Relaxed structures from a DFT study of these cases:
- a C vacancy near the interface of SiO2 on the polar faces of 4H-SiC
- a C vacancy with 4 N in place of 4 Si beside it near the interface of SiO2 on the polar faces of 4H-SiC

They can include metastable forms and reference structures, such as a clean host or a free molecule. Learned potentials proposed many of the starting structures, and made any amorphous part.

A periodic cell (C90H8N4O63Si116, charge -4), relaxed in r2SCAN:
281
Lattice="11.0972 0 0 -0.4268 11.089 0 -0.8096 0.6209 25.9901" pbc="T T T"
C 4.041 4.655 0.493
C 4.922 1.649 0.63
C 3.151 7.653 0.617
C 7.94 1.063 0.739
C 1.861 2.402 0.741
C 0.951 5.321 0.724
C 6.138 6.884 0.695
C 8.256 9.051 0.699
C 2.299 10.586 0.75
C 10.827 0.133 0.757
C 9.988 3.072 0.772
C 7.012 3.912 0.77
C 9.162 6.088 0.811
C 0.164 8.313 0.802
C 5.29 9.836 0.774
Si 3.605 2.914 1.226
Si 2.734 5.88 1.17
Si 5.717 5.15 1.303
Si 4.859 8.111 1.344
Si 7.015 10.342 1.294
Si 1.435 0.685 1.384
Si 6.578 2.198 1.358
Si 0.578 3.595 1.384
Si 8.714 4.338 1.398
Si -0.246 6.607 1.443
Si 7.834 7.345 1.364
Si 1.878 8.845 1.352
Si 9.963 9.523 1.394
Si 4.021 11.062 1.365
Si 9.61 1.387 1.508
C 3.592 2.92 3.132
C 2.729 5.878 3.1
C 1.44 0.688 3.249
C 6.574 2.173 3.229
C 0.581 3.626 3.244
C 5.706 5.137 3.185
C 7.855 7.343 3.234
C 4.86 8.1 3.213
C 1.89 8.834 3.228
C 7.017 10.332 3.2
C 4.023 11.057 3.229
C 9.577 1.409 3.333
C 8.712 4.375 3.257
C -0.244 6.596 3.285
C 9.978 9.545 3.264
Si 3.161 1.191 3.842
Si 5.283 3.407 3.838
Si 2.301 4.16 3.791
Si 4.429 6.372 3.832
Si 6.157 0.454 3.883
Si 0.183 1.913 3.947
Si 8.276 2.652 3.92
Si 10.418 4.866 3.906
Si 7.419 5.616 3.866
Si 1.475 7.104 3.862
Si 9.561 7.827 3.91
Si 6.569 8.592 3.868
Si 3.593 9.333 3.891
Si 0.6 10.047 3.9
Si 8.706 10.776 3.932
C 3.162 1.18 5.71
C 5.269 3.398 5.714
C 2.292 4.171 5.653
C 7.426 5.614 5.737
C 4.435 6.379 5.72
C 1.473 7.116 5.743
C 6.17 0.443 5.759
C 0.175 1.908 5.816
C 8.272 2.651 5.788
C 10.41 4.875 5.769
C 9.565 7.827 5.781
C 6.574 8.587 5.755
C 3.604 9.339 5.777
C 0.608 10.043 5.779
C 8.709 10.774 5.801
Si 3.538 2.906 6.288
Si 5.712 5.129 6.346
Si 1.48 0.676 6.43
Si 6.549 2.166 6.426
Si 0.612 3.656 6.395
Si 8.698 4.372 6.413
Si 2.735 5.875 6.365
Si -0.231 6.6 6.398
Si 7.844 7.342 6.399
Si 4.875 8.1 6.434
Si 1.912 8.837 6.434
Si 9.998 9.551 6.438
Si 4.043 11.082 6.421
Si 9.54 1.407 6.474
Si 7.007 10.296 6.462
N 3.368 2.976 7.97
C 0.612 3.654 8.247
C 5.676 5.101 8.198
C 2.751 5.856 8.244
C 1.528 0.674 8.296
C 9.531 1.384 8.338
C 6.468 2.103 8.288
C 8.679 4.342 8.275
C -0.207 6.604 8.261
C 7.848 7.32 8.262
C 4.895 8.105 8.324
C 1.964 8.855 8.32
C 10.024 9.548 8.304
C 7.039 10.259 8.332
C 4.166 11.184 8.294
Si 3.954 4.449 8.637
Si 1.927 2.428 8.908
Si 10.019 3.1 8.885
Si 6.895 3.853 8.911
Si 1.068 5.348 8.921
Si 9.155 6.111 8.856
Si 6.131 6.82 8.925
Si 0.228 8.338 8.928
Si 8.298 9.048 8.94
Si -0.644 11.296 8.95
C 5.569 1.073 8.998
Si 3.212 7.564 8.951
Si 5.32 9.924 9.044
Si 2.476 10.625 8.993
Si 7.66 0.908 9.098
N 4.099 3.956 10.195
N 7.068 4.134 10.612
C 1.838 2.376 10.699
C 10.05 3.137 10.733
C 9.201 6.149 10.701
C 1.1 5.349 10.829
C 6.18 6.847 10.831
C 0.211 8.318 10.807
C 8.255 9.075 10.823
C -0.606 11.262 10.824
C 3.203 7.553 10.861
C 2.541 10.504 10.923
C 5.135 9.846 10.99
C 7.871 1.006 11.063
Si 8.737 4.382 11.111
C 4.187 4.752 11.182
Si 1.608 0.742 11.397
Si 0.703 3.582 11.419
Si -0.211 6.573 11.405
Si 7.907 7.33 11.415
Si 1.929 8.804 11.447
Si 10.004 9.565 11.408
Si 9.65 1.456 11.494
Si 5.953 5.105 11.547
Si 4.9 8.056 11.521
Si 6.921 10.353 11.547
Si 2.747 5.879 11.592
N 3.925 10.585 11.645
C 6.768 1.401 12.03
C 8.777 4.354 12.839
C 4.008 10.901 13.159
C 1.533 0.687 13.26
C 6.771 2.163 13.337
C -0.23 6.538 13.31
C 7.956 7.268 13.321
C 1.897 8.778 13.32
C 10.048 9.562 13.278
C 0.643 3.617 13.391
C 5.954 5.078 13.396
C 7.079 10.212 13.402
C 9.666 1.454 13.475
C 2.805 5.876 13.481
C 4.957 8.021 13.465
Si 6.159 0.405 13.704
C 3.665 2.936 13.779
Si 10.289 4.782 13.821
Si 3.249 1.168 13.878
Si 8.45 2.89 13.904
Si 7.743 5.442 13.887
Si 9.648 7.818 13.851
Si 0.653 10.054 13.862
Si 8.763 10.78 13.949
Si 0.313 1.88 13.987
Si 5.412 3.352 13.968
Si 4.604 6.267 13.975
Si 1.445 7.079 13.969
Si 6.707 8.502 14.009
Si 3.579 9.201 14.021
Si 2.333 4.139 14.082
C 8.89 4.43 15.166
O 5.93 0.389 15.418
H 1.214 7.209 15.411
O 3.082 0.76 15.52
O 9.601 7.943 15.496
O 0.64 10.171 15.528
O 5.783 3.588 15.627
O 4.807 6.101 15.616
O 8.775 10.521 15.601
O 0.568 1.659 15.67
O 1.879 4.499 15.696
O 7.042 8.518 15.664
O 3.349 8.882 15.666
Si 8.546 9.002 16.129
Si 1.629 0.477 16.159
H 8.929 4.468 16.251
Si 5.247 4.818 16.506
Si 6.166 0.704 16.955
H 10.45 1.694 17.036
Si 2.432 5.059 17.086
Si 3.102 8.175 17.098
O 7.445 1.681 17.213
O 2.505 6.672 17.165
O 3.905 4.416 17.347
O 4.891 1.451 17.676
O 6.257 5.276 17.699
O 8.835 8.948 17.71
O 4.549 8.121 17.818
O 6.02 10.384 17.76
O 1.301 11.456 17.79
O 10.027 1.536 17.898
O 2.096 9.019 18.073
Si 8.577 2.086 18.28
O 1.563 4.544 18.372
O 8.646 3.711 18.485
Si 5.604 9.052 18.572
O 8.941 6.426 18.663
Si 8.427 7.952 18.897
Si 1.516 10.28 18.892
O 6.822 8.073 19.007
Si 4.589 2.172 19.086
O 3.029 2.541 19.319
Si 5.874 5.003 19.266
O 5.507 3.44 19.424
Si 8.676 5.018 19.433
O 0.098 10.01 19.634
O 8.159 1.387 19.698
Si 1.921 3.649 19.667
H 4.817 5.869 19.784
O 4.938 9.53 19.965
O 7.229 5.202 20.146
O 2.548 10.61 20.134
O 5.02 1.112 20.225
O 0.562 2.934 20.204
O 9.107 8.506 20.252
O 9.805 4.801 20.572
Si 4.1 10.726 20.62
Si -0.985 9.654 20.773
O 2.442 4.592 20.92
Si 8.653 1.118 21.203
Si -0.52 3.549 21.25
O 9.228 10.927 21.256
O 9.517 2.417 21.673
O 1.038 6.662 21.753
O -0.212 9.015 22.053
O 7.339 0.912 22.155
Si 1.627 5.207 22.183
O 4.519 10.655 22.191
O 0.369 4.188 22.475
Si 0.194 7.626 22.749
Si 5.611 11.526 23.031
O 9.952 6.804 23.194
O 2.491 5.475 23.525
O 5.196 1.579 23.778
O 1.148 7.915 24.028
O 8.809 4.478 24.088
O 4.133 3.719 24.221
O 9.728 2.053 24.307
O 5.042 6.027 24.29
O 3.92 8.225 24.262
O 6.651 8.277 24.275
O 2.343 10.137 24.315
O 8.693 10.397 24.327
O 6.154 10.681 24.282
O -0.021 11.285 24.324
O 2.618 1.604 24.351
Si 9.565 5.894 24.474
Si 3.662 5.185 24.619
Si 4.078 2.217 24.742
Si 5.296 7.542 24.828
Si 2.423 8.588 24.771
Si 7.298 9.698 24.844
Si 1.479 11.351 24.907
Si 9.609 11.653 24.894
Si 8.767 3.143 25.05
O 7.411 2.166 25.318
O -0.117 5.692 25.276
O 8.519 6.782 25.343
H 0.961 3.031 25.638
H 6.236 4.518 25.667
H -0.669 8.892 25.697
H 4.459 10.469 25.672

A periodic cell (C90H8N4O63Si116, charge -4), relaxed in r2SCAN:
281
Lattice="11.0972 0 0 -0.4268 11.089 0 -0.8096 0.6209 25.9901" pbc="T T T"
C 4.046 4.657 0.481
C 4.917 1.654 0.623
C 3.155 7.649 0.61
C 7.941 1.06 0.726
C 1.866 2.402 0.732
C 0.955 5.316 0.714
C 6.144 6.883 0.681
C 8.26 9.047 0.688
C 2.302 10.585 0.739
C 10.833 0.129 0.754
C 9.991 3.072 0.765
C 7.014 3.911 0.756
C 9.164 6.083 0.799
C 0.165 8.309 0.78
C 5.286 9.837 0.763
Si 3.606 2.919 1.217
Si 2.739 5.876 1.162
Si 6.577 2.198 1.344
Si 5.72 5.15 1.29
Si 7.837 7.341 1.348
Si 4.862 8.107 1.328
Si 1.877 8.842 1.333
Si 7.015 10.339 1.273
Si 1.441 0.686 1.377
Si 0.584 3.592 1.377
Si 8.715 4.335 1.387
Si -0.244 6.605 1.423
Si 9.966 9.518 1.378
Si 4.019 11.066 1.355
Si 9.614 1.385 1.494
C 3.594 2.926 3.126
C 2.729 5.87 3.091
C 1.448 0.693 3.244
C 6.571 2.176 3.215
C 0.587 3.626 3.237
C 8.711 4.372 3.246
C 5.708 5.134 3.172
C 7.857 7.339 3.217
C 4.86 8.097 3.194
C 1.887 8.832 3.205
C 9.981 9.543 3.244
C 7.02 10.33 3.175
C 4.018 11.065 3.22
C 9.577 1.41 3.316
C -0.245 6.595 3.264
Si 5.279 3.408 3.832
Si 2.307 4.155 3.797
Si 4.426 6.365 3.809
Si 1.474 7.099 3.837
Si 6.572 8.591 3.835
Si 6.16 0.453 3.853
Si 3.166 1.21 3.853
Si 0.181 1.914 3.926
Si 8.273 2.648 3.901
Si 10.42 4.867 3.885
Si 7.419 5.614 3.852
Si 9.563 7.827 3.889
Si 3.59 9.333 3.86
Si 0.602 10.05 3.879
Si 8.71 10.775 3.905
C 6.176 0.44 5.722
C 3.174 1.215 5.739
C 5.267 3.402 5.716
C 2.301 4.162 5.671
C 10.409 4.877 5.745
C 7.42 5.613 5.725
C 4.429 6.366 5.694
C 1.468 7.11 5.711
C 6.573 8.58 5.717
C 3.598 9.336 5.734
C 0.166 1.914 5.791
C 8.267 2.645 5.772
C 9.565 7.833 5.758
C 0.609 10.054 5.755
C 8.714 10.774 5.767
Si 5.701 5.125 6.344
Si 1.477 0.697 6.404
Si 6.54 2.162 6.389
Si 3.56 2.946 6.374
Si 0.609 3.656 6.37
Si 8.7 4.371 6.378
Si 2.728 5.873 6.356
Si -0.235 6.603 6.367
Si 7.845 7.344 6.37
Si 4.866 8.089 6.374
Si 1.905 8.83 6.383
Si 10 9.559 6.413
Si 7.013 10.288 6.41
Si 4.052 11.07 6.377
Si 9.539 1.4 6.454
N 3.433 3.073 8.106
C 0.61 3.653 8.222
C 8.692 4.335 8.237
C 5.684 5.093 8.202
C 2.726 5.876 8.226
C -0.224 6.611 8.229
C 7.848 7.326 8.232
C 4.879 8.062 8.244
C 4.176 11.128 8.239
C 1.53 0.715 8.268
C 9.523 1.371 8.318
C 6.438 2.091 8.255
C 1.945 8.85 8.253
C 10.03 9.562 8.284
C 7.043 10.232 8.264
Si 10.02 3.085 8.846
Si 6.928 3.832 8.839
Si 3.975 4.589 8.83
Si 9.145 6.114 8.824
Si -0.207 0.223 8.928
C 5.558 1.008 8.932
Si 1.952 2.465 8.861
Si 1.037 5.362 8.888
Si 6.131 6.819 8.886
Si 3.191 7.576 8.903
Si 0.224 8.344 8.897
Si 8.302 9.055 8.914
Si 5.331 9.813 8.918
Si 2.444 10.602 8.889
Si 7.583 0.856 9.096
N 7.056 4.079 10.536
C 10.09 3.127 10.692
C 3.947 4.43 10.719
C 9.174 6.148 10.665
C 2.143 2.562 10.756
C 1.054 5.362 10.788
C 6.119 6.799 10.774
C 3.189 7.518 10.802
C 0.22 8.334 10.775
C 8.246 9.098 10.804
C 5.105 9.833 10.827
C 2.614 10.512 10.778
C -0.508 11.324 10.81
C 7.893 1.029 11.038
N 3.552 3.011 10.99
Si 8.72 4.368 11.055
N 4.024 10.821 11.125
Si 5.743 4.974 11.32
Si 1.754 0.759 11.436
Si 0.68 3.631 11.438
Si 2.781 5.778 11.432
Si -0.234 6.586 11.375
Si 7.855 7.309 11.379
Si 1.96 8.807 11.411
Si 10.034 9.59 11.388
Si 9.692 1.462 11.472
Si 4.866 8.049 11.471
Si 6.836 10.347 11.512
C 6.815 1.399 11.959
C 8.748 4.301 12.775
C 5.84 4.963 13.196
C 1.577 0.669 13.306
C 6.736 2.044 13.252
C 2.801 5.791 13.34
C -0.255 6.521 13.27
C 7.913 7.228 13.277
C 1.91 8.766 13.289
C 10.041 9.543 13.252
C 9.65 1.424 13.43
C 0.608 3.6 13.393
C 4.929 7.983 13.42
C 7.034 10.193 13.375
Si 10.235 4.769 13.792
Si 7.65 5.381 13.755
Si 9.619 7.788 13.818
C 4.031 10.897 13.796
Si 8.415 2.849 13.862
C 3.616 2.876 13.924
Si 5.353 3.272 13.906
Si 4.573 6.2 13.867
Si 1.464 7.033 13.875
Si 0.661 10.028 13.863
Si 8.745 10.748 13.913
Si 0.286 1.845 13.98
Si 6.667 8.463 13.972
Si 5.719 11.408 13.964
Si 3.255 1.117 14.146
Si 2.316 4.109 14.081
Si 3.585 9.196 14.078
C 8.797 4.417 15.097
H 1.3 7.1 15.329
O 5.849 3.557 15.53
O 4.817 6.024 15.509
O 9.562 7.912 15.464
O 0.62 10.146 15.53
O 6.389 0.553 15.589
O 7.012 8.505 15.629
O 8.766 10.489 15.562
O 0.394 1.606 15.673
O 1.837 4.552 15.667
O 3.269 8.742 15.677
O 2.912 0.921 15.791
Si 8.516 8.977 16.104
H 8.797 4.467 16.184
Si 1.463 0.465 16.252
Si 5.254 4.751 16.422
H 10.395 1.715 17.042
Si 6.278 0.8 17.136
Si 2.439 5.031 17.067
Si 3.083 8.152 17.144
O 2.538 6.634 17.244
O 3.907 4.349 17.262
O 7.428 1.883 17.465
O 6.258 5.207 17.631
O 4.901 1.473 17.719
O 8.807 8.947 17.689
O 4.553 8.193 17.821
O 10.039 1.551 17.936
O 6.084 10.45 17.895
O 1.093 11.4 17.876
O 2.08 9.008 18.117
O 1.566 4.502 18.345
Si 8.662 2.187 18.421
O 8.813 3.802 18.584
Si 5.599 9.089 18.623
O 8.983 6.506 18.765
Si 8.408 8.016 18.93
Si 1.472 10.249 18.948
O 6.8 8.079 19.023
Si 4.557 2.195 19.122
Si 5.86 5.023 19.206
O 2.984 2.519 19.352
O 5.434 3.489 19.468
Si 8.701 5.102 19.527
Si 1.895 3.657 19.673
H 4.816 5.941 19.66
O 0.091 9.941 19.733
O 8.248 1.47 19.82
O 4.908 9.533 20.014
O 7.197 5.233 20.115
O 0.508 3.013 20.233
O 2.531 10.63 20.158
O 5.008 1.132 20.256
O 9.003 8.631 20.299
O 9.763 4.895 20.733
Si 4.081 10.747 20.651
O 2.441 4.623 20.901
Si 10.082 9.686 20.861
Si 8.701 1.179 21.323
Si -0.524 3.625 21.333
O 9.287 11.001 21.377
O 1.045 6.697 21.748
O 9.537 2.49 21.794
O -0.27 9.012 22.133
O 7.357 0.945 22.222
Si 1.66 5.251 22.177
O 4.517 10.683 22.219
O 0.419 4.231 22.528
Si 0.186 7.618 22.771
Si 5.614 11.543 23.061
O 9.952 6.778 23.192
O 2.539 5.541 23.5
O 5.206 1.598 23.806
O 1.142 7.898 24.049
O 8.811 4.462 24.076
O 4.097 3.721 24.2
O 2.616 1.593 24.337
O 9.749 2.049 24.324
O 5.074 6.016 24.289
O 3.924 8.206 24.253
O 6.66 8.275 24.258
O 2.347 10.123 24.305
O 8.689 10.401 24.32
O 6.144 10.676 24.303
O -0.018 11.267 24.319
Si 9.566 5.874 24.469
Si 3.677 5.197 24.609
Si 4.063 2.225 24.741
Si 5.308 7.537 24.816
Si 2.428 8.576 24.767
Si 7.3 9.695 24.838
Si 1.483 11.338 24.896
Si 9.618 11.644 24.894
Si 8.773 3.136 25.046
O 7.419 2.162 25.307
O -0.115 5.675 25.27
O 8.516 6.764 25.331
H 0.967 3.031 25.628
H 6.242 4.519 25.653
H -0.67 8.888 25.676
H 4.446 10.471 25.662

A periodic cell (C90H8N4O63Si116, charge -4), relaxed in r2SCAN:
281
Lattice="11.0972 0 0 -0.4268 11.089 0 -0.8096 0.6209 25.9901" pbc="T T T"
C 4.049 4.66 0.495
C 4.929 1.658 0.637
C 3.158 7.658 0.623
C 7.95 1.068 0.745
C 0.96 5.324 0.73
C 6.146 6.892 0.695
C 8.266 9.058 0.697
C 10.84 0.142 0.763
C 1.872 2.409 0.751
C 9.999 3.079 0.778
C 7.022 3.92 0.77
C 9.173 6.096 0.814
C 0.174 8.32 0.803
C 5.296 9.846 0.783
C 2.308 10.594 0.758
Si 3.613 2.923 1.232
Si 2.743 5.883 1.179
Si 5.727 5.158 1.301
Si 4.867 8.117 1.346
Si 7.025 10.349 1.294
Si 1.448 0.694 1.398
Si 6.588 2.205 1.361
Si 0.591 3.6 1.397
Si 8.725 4.346 1.4
Si -0.234 6.614 1.445
Si 7.843 7.352 1.362
Si 1.887 8.852 1.357
Si 9.975 9.531 1.393
Si 4.027 11.074 1.376
Si 9.624 1.394 1.511
C 3.604 2.934 3.141
C 2.741 5.882 3.111
C 6.584 2.186 3.232
C 5.72 5.145 3.184
C 7.869 7.353 3.232
C 4.872 8.109 3.217
C 1.904 8.845 3.232
C 7.033 10.342 3.195
C 4.03 11.076 3.242
C 1.461 0.701 3.267
C 9.595 1.418 3.335
C 0.6 3.633 3.258
C 8.727 4.384 3.258
C -0.228 6.606 3.286
C 9.996 9.555 3.264
Si 5.288 3.421 3.844
Si 2.32 4.165 3.819
Si 4.44 6.375 3.83
Si 6.172 0.461 3.877
Si 3.178 1.221 3.88
Si 8.292 2.66 3.913
Si 10.436 4.877 3.907
Si 7.433 5.625 3.867
Si 1.49 7.114 3.867
Si 9.577 7.839 3.912
Si 6.587 8.604 3.863
Si 3.606 9.348 3.892
Si 0.619 10.06 3.911
Si 8.724 10.784 3.93
Si 0.198 1.921 3.958
C 6.188 0.454 5.744
C 5.276 3.419 5.72
C 2.315 4.175 5.693
C 7.439 5.624 5.739
C 4.447 6.377 5.712
C 1.491 7.133 5.744
C 6.593 8.6 5.747
C 3.187 1.23 5.769
C 0.188 1.917 5.828
C 8.29 2.657 5.778
C 10.431 4.887 5.766
C 9.584 7.845 5.779
C 3.622 9.359 5.775
C 0.632 10.069 5.788
C 8.731 10.783 5.792
Si 6.559 2.187 6.367
Si 3.573 2.961 6.399
Si 0.627 3.663 6.401
Si 8.721 4.382 6.394
Si 5.72 5.135 6.36
Si 2.746 5.885 6.382
Si -0.213 6.617 6.392
Si 7.863 7.355 6.393
Si 4.886 8.096 6.401
Si 1.93 8.857 6.439
Si 10.024 9.571 6.444
Si 4.065 11.098 6.422
Si 1.502 0.702 6.463
Si 9.554 1.409 6.479
Si 7.033 10.313 6.455
N 3.455 3.078 8.131
C 6.469 2.108 8.229
C 8.719 4.341 8.249
C 5.71 5.083 8.216
C 2.744 5.882 8.248
C -0.198 6.619 8.25
C 1.581 0.71 8.337
C 9.538 1.381 8.342
C 0.633 3.652 8.254
C 7.868 7.334 8.25
C 4.897 8.052 8.257
C 1.983 8.882 8.318
C 10.06 9.571 8.306
C 7.067 10.264 8.314
C 4.259 11.168 8.301
Si 3.996 4.599 8.847
Si 9.169 6.12 8.839
C 5.627 1.075 8.874
Si 1.978 2.463 8.908
Si 10.042 3.087 8.876
Si 6.968 3.836 8.854
Si 1.056 5.363 8.914
Si 6.156 6.811 8.919
Si 3.214 7.58 8.94
Si 0.252 8.354 8.929
Si 8.338 9.058 8.943
Si -0.191 0.227 9.003
Si 5.389 9.747 9.021
Si 2.524 10.623 9.046
Si 7.637 0.893 9.16
N 7.08 4.018 10.552
C 10.093 3.1 10.723
C 3.97 4.43 10.739
C 9.195 6.116 10.673
C 2.183 2.567 10.803
C 1.065 5.346 10.813
C 6.151 6.705 10.799
C 3.222 7.498 10.83
C 0.244 8.306 10.798
C 8.375 9.027 10.817
C 5.467 9.586 10.777
C 2.474 10.46 10.924
C -0.591 11.328 10.86
N 3.589 3.027 11.008
C 7.84 0.975 11.107
Si 8.737 4.347 11.067
Si 5.77 4.933 11.337
Si 2.793 5.771 11.447
Si -0.228 6.572 11.388
Si 7.878 7.269 11.382
Si 4.937 8.027 11.445
Si 1.954 8.761 11.44
Si 10.081 9.588 11.411
Si 9.648 1.435 11.509
Si 0.685 3.612 11.466
Si 6.995 10.184 11.467
Si 1.918 0.799 11.6
N 3.276 11.347 11.866
C 6.763 1.384 12.082
C 8.752 4.331 12.786
C 5.822 4.957 13.222
C 6.747 2.164 13.286
C -0.269 6.523 13.286
C 7.898 7.226 13.285
C 1.86 8.75 13.309
C 10.014 9.544 13.284
C 7.019 10.174 13.349
C 3.815 10.971 13.266
C 1.473 0.681 13.405
C 0.583 3.601 13.426
C 2.786 5.791 13.361
C 4.916 7.989 13.41
C 9.599 1.442 13.492
Si 6.041 0.345 13.606
Si 10.225 4.786 13.808
Si 7.634 5.393 13.765
Si 9.598 7.791 13.829
Si 8.414 2.898 13.873
Si 4.558 6.214 13.865
Si 1.44 7.023 13.892
Si 0.607 10.028 13.908
Si 8.698 10.752 13.937
Si 0.227 1.858 14.045
C 3.58 2.888 13.986
Si 5.322 3.294 13.977
Si 6.648 8.464 13.973
Si 3.536 9.186 13.979
Si 3.155 1.151 14.147
Si 2.28 4.123 14.113
C 8.769 4.428 15.11
H 1.279 7.114 15.342
O 5.929 0.421 15.354
O 4.802 6.071 15.509
O 9.545 7.905 15.476
O 5.815 3.595 15.592
O 6.992 8.48 15.63
O 3.34 8.909 15.636
O 0.575 10.122 15.584
O 8.707 10.487 15.586
O 0.424 1.628 15.741
O 1.79 4.571 15.691
O 2.96 0.78 15.774
Si 8.49 8.964 16.11
H 8.759 4.473 16.196
Si 1.472 0.443 16.267
Si 5.227 4.82 16.447
Si 6.157 0.703 16.905
H 10.408 1.69 17.077
Si 2.405 5.098 17.066
O 2.495 6.709 17.147
Si 3.094 8.21 17.069
O 7.431 1.681 17.184
O 3.874 4.428 17.276
O 4.893 1.439 17.658
O 6.217 5.298 17.653
O 8.794 8.923 17.692
O 6.019 10.378 17.698
O 4.543 8.128 17.779
O 9.984 1.534 17.943
O 1.102 11.432 17.896
O 2.115 9.062 18.062
Si 8.529 2.087 18.285
O 1.56 4.595 18.373
O 8.596 3.713 18.477
Si 5.586 9.068 18.536
O 8.91 6.42 18.655
Si 8.388 7.942 18.892
Si 1.469 10.251 18.937
Si 4.563 2.177 19.049
O 6.784 8.079 19.001
Si 5.831 5.018 19.217
O 3.001 2.555 19.265
O 5.476 3.452 19.372
Si 8.63 5.018 19.427
Si 1.909 3.668 19.645
O 8.095 1.397 19.705
H 4.764 5.875 19.73
O 0.083 9.884 19.686
O 4.907 9.572 19.913
O 7.174 5.218 20.118
O 4.966 1.14 20.222
O 0.544 2.962 20.175
O 2.507 10.609 20.167
O 9.046 8.479 20.267
O 9.75 4.794 20.575
Si 4.071 10.744 20.609
Si 10.06 9.612 20.8
O 2.438 4.588 20.916
Si 8.631 1.115 21.192
Si -0.539 3.554 21.233
O 9.193 10.913 21.234
O 9.519 2.4 21.658
O 1.04 6.668 21.759
O -0.282 9 22.104
O 7.33 0.918 22.165
Si 1.621 5.203 22.176
O 4.519 10.656 22.174
O 0.353 4.193 22.457
Si 0.188 7.616 22.764
Si 5.603 11.521 23.029
O 9.957 6.776 23.2
O 2.485 5.458 23.524
O 5.19 1.569 23.787
O 1.153 7.914 24.035
O 8.804 4.475 24.096
O 4.15 3.723 24.227
O 9.739 2.06 24.31
O 5.04 6.035 24.288
O 3.925 8.234 24.266
O 6.661 8.275 24.277
O 2.347 10.143 24.323
O 8.694 10.411 24.329
O 6.148 10.673 24.279
O -0.014 11.287 24.331
O 2.618 1.615 24.361
Si 9.57 5.883 24.484
Si 3.663 5.186 24.616
Si 4.081 2.222 24.749
Si 5.301 7.547 24.828
Si 2.427 8.593 24.776
Si 7.302 9.703 24.842
Si 1.484 11.358 24.915
Si 9.617 11.66 24.898
Si 8.775 3.143 25.056
O 7.421 2.166 25.324
O -0.11 5.684 25.285
O 8.532 6.785 25.348
H 0.97 3.036 25.648
H 6.246 4.524 25.667
H -0.656 8.899 25.698
H 4.458 10.482 25.681
